Relaxed structures from a DFT study of a Si dangling bond (backed by three C) near the interface of SiO2 on the polar faces of 4H-SiC

They can include metastable forms and reference structures, such as a clean host or a free molecule. Learned potentials proposed many of the starting structures, and made any amorphous part.

A reaction's end (C91H9O64Si120, net moment 1 μB), relaxed in r2SCAN:
284
Lattice="11.0972 0 0 -0.4268 11.089 0 -0.8096 0.6209 25.9901" pbc="T T T"
C 4.058 4.635 0.502
C 4.928 1.633 0.637
C 3.166 7.626 0.622
C 7.954 1.043 0.728
C 1.881 2.383 0.75
C 0.967 5.302 0.72
C 6.154 6.865 0.695
C 8.273 9.028 0.698
C 2.312 10.561 0.747
C 10.845 0.112 0.755
C 10.007 3.053 0.775
C 7.027 3.891 0.771
C 9.178 6.067 0.806
C 0.178 8.29 0.794
C 5.297 9.816 0.775
Si 3.621 2.898 1.227
Si 2.749 5.854 1.164
Si 6.59 2.177 1.342
Si 5.734 5.131 1.292
Si 7.849 7.322 1.348
Si 4.872 8.086 1.329
Si 1.89 8.819 1.335
Si 7.027 10.322 1.263
Si 1.454 0.663 1.371
Si 0.6 3.579 1.375
Si 8.731 4.319 1.383
Si -0.231 6.586 1.427
Si 9.979 9.5 1.372
Si 4.027 11.043 1.354
Si 9.627 1.366 1.486
C 2.743 5.844 3.119
C 6.585 2.153 3.227
C 3.612 2.9 3.155
C 5.72 5.113 3.19
C 7.868 7.32 3.228
C 4.87 8.073 3.211
C 1.897 8.807 3.223
C 7.026 10.313 3.183
C 4.026 11.038 3.232
C 1.461 0.67 3.252
C 9.594 1.389 3.321
C 0.611 3.61 3.254
C 8.727 4.358 3.255
C -0.23 6.573 3.28
C 9.992 9.523 3.252
Si 5.301 3.389 3.837
Si 2.332 4.127 3.816
Si 4.44 6.343 3.819
Si 1.488 7.074 3.845
Si 6.583 8.573 3.831
Si 6.162 0.431 3.853
Si 3.176 1.181 3.85
Si 0.202 1.897 3.914
Si 8.289 2.633 3.882
Si 10.437 4.845 3.885
Si 7.429 5.596 3.85
Si 9.574 7.806 3.883
Si 3.599 9.309 3.858
Si 0.611 10.029 3.874
Si 8.718 10.753 3.891
C 6.158 0.421 5.746
C 5.302 3.384 5.739
C 2.332 4.128 5.729
C 7.43 5.598 5.741
C 4.442 6.346 5.725
C 1.482 7.076 5.741
C 6.579 8.568 5.73
C 3.173 1.177 5.755
C 0.19 1.9 5.789
C 8.285 2.632 5.762
C 10.432 4.852 5.763
C 9.574 7.809 5.764
C 3.598 9.307 5.752
C 0.612 10.033 5.768
C 8.713 10.758 5.772
Si 1.47 0.672 6.4
Si 9.567 1.398 6.383
Si 6.574 2.141 6.375
Si 3.601 2.897 6.384
Si 0.627 3.633 6.38
Si 8.715 4.361 6.366
Si 5.717 5.114 6.361
Si 2.75 5.847 6.38
Si -0.228 6.58 6.37
Si 7.853 7.33 6.36
Si 4.874 8.07 6.368
Si 1.898 8.802 6.382
Si 9.999 9.535 6.395
Si 7.003 10.282 6.388
Si 4.026 11.03 6.385
C 8.716 4.359 8.241
C 5.711 5.117 8.247
C -0.227 6.586 8.246
C 7.849 7.336 8.235
C 1.466 0.676 8.29
C 9.563 1.397 8.256
C 6.568 2.132 8.259
C 3.599 2.894 8.287
C 0.629 3.635 8.26
C 2.743 5.848 8.28
C 4.873 8.069 8.264
C 1.897 8.803 8.272
C 9.998 9.541 8.278
C 6.999 10.286 8.278
C 4.022 11.027 8.284
Si 6.98 3.864 8.841
Si 9.146 6.113 8.826
Si 7.861 0.922 8.915
Si 4.868 1.659 8.939
Si 1.895 2.409 8.925
Si 10.022 3.114 8.855
Si 4.015 4.619 8.924
Si 1.037 5.354 8.921
Si 6.151 6.837 8.893
Si 3.175 7.571 8.915
Si 0.188 8.307 8.897
Si 8.279 9.053 8.899
Si 5.296 9.789 8.92
Si 2.318 10.529 8.912
Si -0.679 11.271 8.909
C 10.032 3.102 10.72
C 6.966 3.854 10.695
C 9.138 6.109 10.671
C 7.862 0.928 10.828
C 1.89 2.419 10.831
C 4.01 4.625 10.841
C 1.024 5.358 10.834
C 6.156 6.837 10.787
C 3.18 7.574 10.828
C 0.192 8.306 10.781
C 8.269 9.059 10.786
C 5.293 9.789 10.83
C 2.313 10.533 10.806
C -0.684 11.275 10.798
C 4.863 1.658 10.871
Si 8.712 4.359 11.121
Si 1.453 0.684 11.402
Si 5.755 5.103 11.396
Si -0.311 6.594 11.409
Si 7.894 7.31 11.398
Si 1.884 8.807 11.404
Si 9.99 9.524 11.393
Si 7.006 10.284 11.44
Si 9.574 1.43 11.454
Si 6.59 2.17 11.453
Si 3.581 2.911 11.503
Si 0.583 3.631 11.465
Si 2.73 5.862 11.47
Si 4.893 8.061 11.465
Si 4.008 11.004 11.48
C 8.718 4.348 12.849
C 1.468 0.691 13.266
C 5.786 5.077 13.273
C -0.305 6.52 13.323
C 7.843 7.261 13.295
C 1.86 8.806 13.295
C 10.001 9.591 13.265
C 7.007 10.279 13.34
C 9.566 1.461 13.44
C 6.603 2.174 13.385
C 0.547 3.623 13.426
C 2.737 5.892 13.432
C 4.901 8.055 13.42
C 4.007 10.981 13.412
C 3.562 2.933 13.475
Si 9.541 7.824 13.69
Si 7.603 5.443 13.827
Si 0.595 10.077 13.848
Si 8.335 2.883 13.898
Si 10.179 4.788 13.887
Si 4.544 6.299 13.949
Si 1.355 7.107 13.862
Si 8.717 10.79 13.933
Si 6.159 0.43 13.972
Si 3.155 1.156 13.96
Si 0.208 1.872 13.996
Si 5.335 3.409 13.957
Si 6.642 8.524 13.973
Si 3.551 9.213 14.033
Si 2.217 4.199 14.073
C 8.697 4.407 15.176
O 9.526 7.914 15.412
O 0.837 7.52 15.535
O 0.698 10.179 15.529
O 6.056 0.424 15.595
O 2.962 1.02 15.597
O 5.535 3.596 15.591
O 4.793 6.137 15.579
H -0.215 7.568 15.64
O 6.994 8.558 15.613
O 8.75 10.504 15.57
O 0.424 1.623 15.664
O 1.986 4.48 15.7
O 3.298 8.881 15.658
H 1.083 8.447 15.785
Si 8.49 8.995 16.119
Si 1.545 0.535 16.226
H 8.673 4.437 16.263
Si 5.212 4.875 16.524
Si 6.255 0.755 17.147
H 10.403 1.702 17.096
Si 2.451 5.085 17.136
Si 3.172 8.205 17.149
O 2.587 6.695 17.167
O 7.47 1.805 17.303
O 3.919 4.473 17.413
O 6.298 5.26 17.654
O 8.85 8.902 17.668
O 4.914 1.431 17.776
O 4.639 8.218 17.781
O 1.258 11.461 17.821
O 6.175 10.425 17.874
O 10.026 1.488 17.962
O 2.123 9.055 18.059
Si 8.625 2.137 18.386
O 1.541 4.56 18.365
O 8.765 3.755 18.522
Si 5.673 9.091 18.646
O 9.011 6.45 18.684
Si 8.465 7.959 18.924
Si 1.528 10.291 18.94
O 6.858 8.069 19.034
Si 4.589 2.203 19.171
O 3.023 2.576 19.315
Si 5.916 5.026 19.252
O 5.524 3.472 19.433
Si 8.742 5.056 19.485
Si 1.912 3.679 19.689
H 4.864 5.926 19.717
O 0.116 10.001 19.654
O 8.159 1.441 19.773
O 4.941 9.561 19.99
O 7.264 5.233 20.125
O 0.554 2.97 20.217
O 2.57 10.628 20.15
O 5.004 1.157 20.323
O 9.121 8.558 20.256
O 9.83 4.849 20.653
Si 4.112 10.749 20.682
Si -0.966 9.683 20.815
O 2.455 4.634 20.909
Si 8.677 1.147 21.272
Si -0.497 3.58 21.308
O 9.264 10.966 21.283
O 9.536 2.452 21.723
O 1.053 6.685 21.756
O -0.202 9.029 22.082
O 7.364 0.911 22.21
Si 1.657 5.239 22.194
O 4.544 10.639 22.237
O 0.421 4.202 22.512
Si 0.202 7.63 22.762
Si 5.633 11.519 23.076
O 9.963 6.799 23.196
O 2.53 5.516 23.525
O 5.215 1.573 23.811
O 8.828 4.463 24.089
O 1.146 7.905 24.051
O 4.114 3.703 24.219
O 9.755 2.034 24.312
O 5.081 5.994 24.308
O 3.935 8.187 24.265
O 6.673 8.255 24.271
O 2.376 10.114 24.323
O 8.71 10.374 24.326
O 6.167 10.667 24.326
O -0.004 11.249 24.322
O 2.623 1.583 24.355
Si 9.583 5.88 24.467
Si 3.684 5.177 24.614
Si 4.076 2.205 24.743
Si 5.319 7.518 24.819
Si 2.441 8.562 24.766
Si 7.319 9.672 24.839
Si 1.495 11.322 24.896
Si 9.629 11.629 24.883
Si 8.79 3.127 25.04
O 7.434 2.15 25.318
O -0.101 5.668 25.279
O 8.539 6.766 25.345
H 0.989 3.016 25.645
H 6.249 4.501 25.667
H -0.653 8.865 25.688
H 4.453 10.446 25.673

A reaction's end (C91H9O64Si120, net moment 1 μB), relaxed in r2SCAN:
284
Lattice="11.0972 0 0 -0.4268 11.089 0 -0.8096 0.6209 25.9901" pbc="T T T"
C 4.062 4.637 0.495
C 4.935 1.635 0.642
C 3.172 7.628 0.62
C 7.962 1.044 0.732
C 0.974 5.304 0.722
C 6.16 6.865 0.694
C 8.277 9.03 0.696
C 10.852 0.115 0.758
C 1.887 2.385 0.753
C 10.014 3.054 0.779
C 7.035 3.892 0.772
C 9.185 6.069 0.809
C 0.184 8.292 0.796
C 5.305 9.818 0.778
C 2.319 10.564 0.752
Si 3.628 2.901 1.226
Si 2.756 5.856 1.163
Si 6.598 2.178 1.343
Si 5.739 5.132 1.287
Si 7.855 7.324 1.346
Si 4.88 8.087 1.326
Si 1.897 8.821 1.335
Si 7.035 10.324 1.266
Si 1.46 0.664 1.372
Si 0.607 3.582 1.377
Si 8.739 4.32 1.385
Si -0.224 6.588 1.429
Si 9.984 9.502 1.371
Si 4.036 11.045 1.356
Si 9.634 1.368 1.489
C 2.754 5.847 3.121
C 6.598 2.155 3.232
C 3.623 2.902 3.157
C 5.732 5.115 3.189
C 7.878 7.322 3.23
C 4.882 8.074 3.212
C 1.908 8.809 3.224
C 7.037 10.316 3.189
C 4.038 11.04 3.236
C 1.47 0.672 3.253
C 9.604 1.393 3.325
C 0.62 3.613 3.257
C 8.738 4.36 3.259
C -0.22 6.576 3.283
C 10.001 9.525 3.254
Si 3.187 1.182 3.849
Si 5.314 3.391 3.839
Si 2.342 4.129 3.815
Si 4.453 6.343 3.82
Si 1.499 7.076 3.845
Si 6.596 8.574 3.834
Si 6.175 0.434 3.859
Si 0.212 1.9 3.915
Si 8.301 2.637 3.889
Si 10.447 4.848 3.889
Si 7.441 5.598 3.853
Si 9.584 7.808 3.885
Si 3.61 9.31 3.857
Si 0.621 10.03 3.873
Si 8.729 10.757 3.896
C 5.318 3.386 5.742
C 2.343 4.129 5.729
C 7.447 5.601 5.747
C 4.462 6.345 5.727
C 1.495 7.078 5.743
C 6.597 8.57 5.736
C 6.176 0.426 5.755
C 3.187 1.176 5.751
C 0.203 1.903 5.791
C 8.302 2.639 5.772
C 10.445 4.856 5.769
C 9.587 7.814 5.769
C 3.613 9.307 5.751
C 0.624 10.034 5.767
C 8.728 10.765 5.779
Si 1.483 0.672 6.396
Si 9.583 1.406 6.393
Si 6.592 2.149 6.386
Si 3.615 2.897 6.377
Si 0.639 3.633 6.383
Si 8.732 4.367 6.381
Si 5.739 5.113 6.368
Si 2.767 5.849 6.374
Si -0.216 6.584 6.374
Si 7.871 7.331 6.369
Si 4.89 8.071 6.367
Si 1.912 8.804 6.38
Si 10.012 9.54 6.396
Si 7.02 10.284 6.397
Si 4.041 11.03 6.383
C 7.87 7.335 8.249
C 1.479 0.675 8.284
C 9.581 1.409 8.271
C 6.592 2.145 8.276
C 3.617 2.891 8.271
C 0.64 3.634 8.265
C 8.739 4.367 8.26
C 5.741 5.112 8.259
C 2.766 5.85 8.268
C -0.214 6.591 8.255
C 4.894 8.071 8.262
C 1.914 8.806 8.268
C 10.011 9.548 8.281
C 7.021 10.287 8.29
C 4.04 11.027 8.277
Si 7.88 0.925 8.926
Si 4.887 1.659 8.928
Si 1.914 2.405 8.911
Si 10.033 3.126 8.884
Si 7.021 3.872 8.88
Si 4.037 4.613 8.906
Si 1.061 5.356 8.903
Si 9.163 6.111 8.856
Si 6.169 6.839 8.895
Si 3.194 7.575 8.908
Si 0.204 8.319 8.89
Si 8.3 9.05 8.911
Si 5.314 9.792 8.92
Si 2.336 10.533 8.907
Si -0.664 11.279 8.914
C 9.166 6.117 10.718
C 7.882 0.928 10.836
C 4.883 1.656 10.845
C 1.914 2.409 10.805
C 10.047 3.12 10.765
C 7.032 3.868 10.758
C 4.038 4.611 10.803
C 1.063 5.356 10.804
C 6.167 6.837 10.791
C 3.198 7.58 10.814
C 0.203 8.325 10.771
C 8.297 9.045 10.812
C 5.314 9.793 10.825
C 2.33 10.539 10.794
C -0.674 11.29 10.811
Si 8.77 4.379 11.279
Si 1.472 0.686 11.408
Si 6.598 2.162 11.45
Si 0.636 3.627 11.443
Si 5.759 5.099 11.388
Si 2.774 5.854 11.441
Si -0.233 6.598 11.367
Si 7.877 7.299 11.416
Si 1.905 8.818 11.41
Si 10.015 9.554 11.402
Si 9.581 1.44 11.485
Si 3.604 2.9 11.474
Si 4.904 8.071 11.467
Si 7.023 10.284 11.451
Si 4.024 11.008 11.471
C 8.834 4.389 13.071
C 5.769 5.08 13.245
C -0.236 6.599 13.231
C 1.465 0.689 13.265
C 2.791 5.872 13.345
C 7.882 7.261 13.323
C 1.891 8.825 13.285
C 10.013 9.562 13.275
C 7.02 10.285 13.342
C 6.581 2.164 13.353
C 3.584 2.908 13.414
C 0.636 3.631 13.366
C 4.918 8.066 13.411
C 4.015 10.985 13.394
C 9.564 1.47 13.487
Si 9.599 7.812 13.84
Si 10.446 4.889 13.856
Si 7.524 5.428 13.87
Si 4.544 6.309 13.922
Si 1.446 7.106 13.871
Si 0.618 10.058 13.888
Si 6.155 0.428 13.958
Si 3.158 1.152 13.951
Si 0.227 1.902 14.005
Si 8.252 2.853 13.954
Si 5.311 3.406 13.952
Si 2.301 4.188 14.018
Si 6.657 8.536 13.981
Si 3.559 9.23 14.034
Si 8.73 10.78 13.953
C 7.834 4.167 15.289
H 1.256 7.159 15.314
O -0.642 4.905 15.503
O 9.539 7.909 15.485
O 0.672 10.226 15.535
O 6.051 0.439 15.576
O 2.968 1.031 15.585
O 5.299 3.591 15.597
O 2.143 4.426 15.642
O 4.792 6.172 15.554
O 6.988 8.561 15.616
O 8.748 10.498 15.581
O 0.45 1.685 15.662
O 3.324 8.944 15.653
H 9.986 5.609 15.963
Si 8.492 8.989 16.141
Si 1.542 0.559 16.223
H 7.882 4.193 16.367
Si 5.136 4.912 16.53
Si 6.2 0.725 17.144
H 10.422 1.8 17.116
Si 2.379 5.125 17.089
O 2.384 6.747 17.068
Si 3.055 8.23 17.104
O 7.431 1.753 17.327
O 3.868 4.647 17.498
O 6.258 5.252 17.647
O 4.866 1.431 17.749
O 8.765 8.936 17.707
O 4.513 8.14 17.792
O 6.05 10.373 17.847
O 1.233 11.506 17.825
O 10.008 1.511 17.942
O 2.075 9.098 18.059
O 1.459 4.552 18.295
Si 8.599 2.13 18.379
O 8.709 3.755 18.496
Si 5.556 9.037 18.628
O 8.941 6.458 18.677
Si 8.383 7.965 18.938
Si 1.468 10.319 18.934
O 6.77 8.047 19.033
Si 4.54 2.198 19.145
Si 5.865 5.02 19.247
O 2.978 2.591 19.265
O 5.479 3.462 19.416
Si 8.691 5.053 19.469
Si 1.862 3.692 19.627
O 0.046 10.014 19.632
H 4.833 5.924 19.741
O 8.155 1.435 19.773
O 4.84 9.534 19.975
O 7.219 5.213 20.12
O 0.516 2.978 20.183
O 2.491 10.647 20.171
O 4.948 1.146 20.295
O 9.046 8.559 20.274
O 9.789 4.847 20.629
Si 4.046 10.744 20.67
O 2.415 4.651 20.845
Si 10.084 9.678 20.806
Si 8.661 1.151 21.275
Si -0.522 3.586 21.284
O 9.236 10.963 21.305
O 9.521 2.456 21.725
O 1.051 6.695 21.743
O -0.225 9.023 22.062
O 7.341 0.922 22.205
Si 1.648 5.241 22.155
O 4.517 10.646 22.22
O 0.406 4.212 22.48
Si 0.2 7.636 22.75
Si 5.614 11.511 23.062
O 9.97 6.798 23.198
O 2.538 5.494 23.486
O 5.21 1.558 23.823
O 1.152 7.916 24.036
O 8.834 4.465 24.095
O 4.129 3.702 24.224
O 9.767 2.038 24.315
O 5.08 5.996 24.302
O 3.941 8.19 24.264
O 6.683 8.247 24.275
O 2.387 10.122 24.329
O 8.708 10.382 24.329
O 6.158 10.65 24.305
O 0 11.242 24.328
O 2.618 1.593 24.365
Si 9.594 5.881 24.468
Si 3.682 5.177 24.595
Si 4.077 2.205 24.747
Si 5.324 7.517 24.815
Si 2.445 8.566 24.76
Si 7.318 9.673 24.833
Si 1.499 11.325 24.899
Si 9.633 11.631 24.883
Si 8.798 3.127 25.042
O 7.444 2.145 25.321
O -0.089 5.668 25.281
O 8.553 6.769 25.35
H 0.995 3.018 25.648
H 6.256 4.5 25.667
H -0.646 8.866 25.691
H 4.465 10.451 25.675

A reaction's end (C91H9O64Si120, net moment 1 μB), relaxed in r2SCAN:
284
Lattice="11.0972 0 0 -0.4268 11.089 0 -0.8096 0.6209 25.9901" pbc="T T T"
C 4.065 4.634 0.501
C 4.935 1.633 0.641
C 3.174 7.624 0.62
C 7.964 1.04 0.73
C 0.976 5.3 0.722
C 6.161 6.862 0.694
C 8.279 9.027 0.694
C 10.854 0.11 0.757
C 1.889 2.381 0.753
C 10.017 3.051 0.779
C 7.036 3.889 0.771
C 9.187 6.066 0.808
C 0.186 8.288 0.796
C 5.307 9.815 0.776
C 2.321 10.559 0.751
Si 3.629 2.897 1.229
Si 2.757 5.852 1.165
Si 6.599 2.174 1.342
Si 5.742 5.129 1.289
Si 7.857 7.321 1.346
Si 4.881 8.084 1.327
Si 1.899 8.817 1.336
Si 7.037 10.32 1.265
Si 1.463 0.66 1.373
Si 0.609 3.578 1.377
Si 8.741 4.317 1.384
Si -0.222 6.584 1.429
Si 9.986 9.498 1.371
Si 4.037 11.042 1.355
Si 9.637 1.364 1.488
C 2.754 5.842 3.12
C 6.598 2.15 3.229
C 3.624 2.897 3.157
C 5.732 5.111 3.19
C 7.88 7.318 3.229
C 4.882 8.071 3.211
C 1.909 8.804 3.226
C 7.038 10.311 3.186
C 4.038 11.035 3.235
C 1.472 0.667 3.254
C 9.606 1.387 3.324
C 0.622 3.608 3.256
C 8.74 4.355 3.257
C -0.218 6.571 3.283
C 10.004 9.52 3.253
Si 5.314 3.386 3.837
Si 2.344 4.125 3.816
Si 4.452 6.34 3.819
Si 1.5 7.071 3.847
Si 6.596 8.57 3.832
Si 6.175 0.428 3.856
Si 3.188 1.177 3.851
Si 0.214 1.895 3.915
Si 8.303 2.632 3.885
Si 10.449 4.843 3.887
Si 7.442 5.593 3.85
Si 9.586 7.803 3.884
Si 3.61 9.305 3.86
Si 0.623 10.025 3.875
Si 8.73 10.75 3.894
C 6.174 0.416 5.75
C 5.317 3.38 5.739
C 2.347 4.125 5.729
C 7.447 5.595 5.742
C 4.458 6.342 5.725
C 1.497 7.073 5.744
C 6.595 8.565 5.733
C 3.188 1.171 5.754
C 0.205 1.897 5.791
C 8.302 2.631 5.766
C 10.447 4.849 5.767
C 9.589 7.807 5.768
C 3.611 9.302 5.756
C 0.625 10.029 5.771
C 8.729 10.754 5.776
Si 1.485 0.668 6.401
Si 9.583 1.395 6.386
Si 6.591 2.138 6.375
Si 3.616 2.892 6.382
Si 0.644 3.629 6.38
Si 8.732 4.361 6.373
Si 5.734 5.11 6.359
Si 2.766 5.843 6.38
Si -0.212 6.578 6.372
Si 7.869 7.327 6.363
Si 4.889 8.066 6.369
Si 1.911 8.797 6.388
Si 10.015 9.531 6.399
Si 7.02 10.277 6.394
Si 4.041 11.025 6.386
C 5.733 5.113 8.242
C 7.868 7.333 8.241
C 1.482 0.671 8.291
C 9.581 1.393 8.259
C 6.587 2.129 8.258
C 3.617 2.886 8.281
C 0.648 3.63 8.259
C 8.737 4.36 8.251
C 2.763 5.843 8.28
C -0.208 6.583 8.25
C 4.892 8.065 8.265
C 1.911 8.798 8.28
C 10.016 9.536 8.285
C 7.02 10.281 8.287
C 4.039 11.021 8.283
Si 6.999 3.86 8.842
Si 9.168 6.116 8.836
Si 7.878 0.92 8.919
Si 4.888 1.653 8.935
Si 1.913 2.403 8.926
Si 10.043 3.109 8.855
Si 4.039 4.609 8.915
Si 1.056 5.348 8.917
Si 6.17 6.832 8.892
Si 3.193 7.567 8.918
Si 0.203 8.301 8.909
Si 8.301 9.047 8.909
Si 5.314 9.786 8.921
Si 2.336 10.524 8.917
Si -0.66 11.267 8.912
C 10.055 3.097 10.717
C 6.992 3.852 10.694
C 9.17 6.123 10.687
C 7.88 0.926 10.832
C 1.908 2.411 10.833
C 4.044 4.608 10.818
C 1.055 5.344 10.83
C 6.172 6.831 10.792
C 3.198 7.569 10.825
C 0.198 8.296 10.805
C 8.3 9.047 10.806
C 5.315 9.787 10.825
C 2.331 10.526 10.806
C -0.666 11.275 10.806
C 4.886 1.652 10.859
Si 8.74 4.358 11.118
Si 1.475 0.676 11.416
Si 5.773 5.092 11.396
Si -0.247 6.563 11.425
Si 7.888 7.3 11.401
Si 1.902 8.798 11.43
Si 10.017 9.544 11.409
Si 7.024 10.283 11.447
Si 9.589 1.428 11.46
Si 6.605 2.17 11.457
Si 3.607 2.899 11.493
Si 0.604 3.624 11.47
Si 2.771 5.843 11.457
Si 4.906 8.064 11.466
Si 4.027 11.003 11.476
C 8.753 4.345 12.842
C 1.476 0.677 13.274
C 5.816 5.081 13.277
C -0.276 6.533 13.346
C 7.906 7.271 13.305
C 1.89 8.803 13.311
C 10.02 9.559 13.284
C 7.024 10.284 13.339
C 9.584 1.455 13.441
C 6.613 2.186 13.396
C 3.588 2.911 13.439
C 0.567 3.629 13.429
C 2.804 5.844 13.355
C 4.923 8.064 13.407
C 4.026 10.99 13.395
Si 7.63 5.431 13.809
Si 8.346 2.88 13.886
Si 10.194 4.792 13.907
Si 4.563 6.307 13.926
Si 1.457 7.063 13.906
Si 9.601 7.818 13.867
Si 0.624 10.047 13.902
Si 8.731 10.783 13.942
Si 6.17 0.436 13.969
Si 3.166 1.15 13.961
Si 0.226 1.877 14.003
Si 5.331 3.421 13.982
Si 2.271 4.175 14.036
Si 6.663 8.53 13.973
Si 3.571 9.238 14.033
C 8.673 4.381 15.158
O 9.548 7.954 15.513
O 6.057 0.44 15.586
O 2.959 1.035 15.595
O 5.411 3.654 15.621
O 4.81 6.216 15.552
O 6.992 8.57 15.61
O 0.674 10.215 15.551
O 8.737 10.528 15.58
O 0.423 1.657 15.667
O 2.128 4.373 15.655
O 3.36 9.033 15.659
Si 1.537 0.554 16.231
H 8.608 4.404 16.243
Si 8.479 9.024 16.151
Si 5.114 4.962 16.546
O 0.001 5.693 16.478
H -0.341 6.601 16.463
O 2.369 6.823 16.923
Si 6.205 0.747 17.149
H 10.372 1.708 17.073
H -0.578 5.219 17.087
Si 2.281 5.199 17.054
Si 3.064 8.277 17.078
O 7.426 1.792 17.328
O 3.809 4.744 17.467
O 4.863 1.445 17.747
O 6.248 5.283 17.657
O 8.752 8.956 17.718
O 1.649 0.426 17.834
O 4.512 8.162 17.788
O 9.997 1.528 17.948
O 6.063 10.397 17.861
O 2.084 9.115 18.065
Si 8.595 2.162 18.382
O 1.478 4.622 18.352
O 8.742 3.791 18.504
Si 5.55 9.059 18.629
O 8.936 6.478 18.705
Si 1.469 10.331 18.942
Si 8.368 7.989 18.952
O 6.758 8.063 19.043
Si 4.533 2.214 19.14
Si 5.848 5.045 19.248
O 2.973 2.608 19.262
O 5.461 3.487 19.4
Si 8.676 5.074 19.503
Si 1.883 3.725 19.65
O 0.048 10.01 19.637
O 8.151 1.483 19.783
H 4.821 5.947 19.754
O 4.829 9.554 19.974
O 7.2 5.22 20.135
O 0.522 3.02 20.194
O 2.486 10.67 20.18
O 4.947 1.167 20.293
O 9.031 8.584 20.285
O 9.776 4.87 20.66
Si 4.043 10.767 20.673
Si 10.082 9.693 20.812
O 2.443 4.653 20.888
Si 8.665 1.176 21.28
Si -0.518 3.61 21.3
O 9.242 10.989 21.296
O 9.53 2.475 21.736
O 1.055 6.706 21.749
O -0.233 9.032 22.068
O 7.347 0.937 22.209
Si 1.656 5.256 22.177
O 4.519 10.667 22.22
O 0.409 4.232 22.498
Si 0.196 7.645 22.753
Si 5.62 11.524 23.065
O 9.968 6.802 23.198
O 2.533 5.522 23.512
O 5.219 1.571 23.83
O 1.144 7.926 24.042
O 8.839 4.462 24.094
O 4.107 3.703 24.218
O 9.773 2.035 24.316
O 5.085 5.99 24.308
O 3.94 8.182 24.264
O 6.682 8.246 24.274
O 2.394 10.119 24.33
O 8.71 10.379 24.326
O 6.162 10.652 24.301
O 0.002 11.235 24.328
O 2.621 1.586 24.363
Si 9.595 5.88 24.467
Si 3.682 5.179 24.606
Si 4.074 2.207 24.747
Si 5.325 7.514 24.817
Si 2.446 8.563 24.762
Si 7.319 9.672 24.831
Si 1.502 11.32 24.899
Si 9.637 11.627 24.883
Si 8.803 3.124 25.042
O 7.45 2.142 25.32
O -0.088 5.668 25.28
O 8.553 6.766 25.349
H 0.998 3.013 25.648
H 6.259 4.498 25.667
H -0.643 8.862 25.691
H 4.465 10.447 25.674
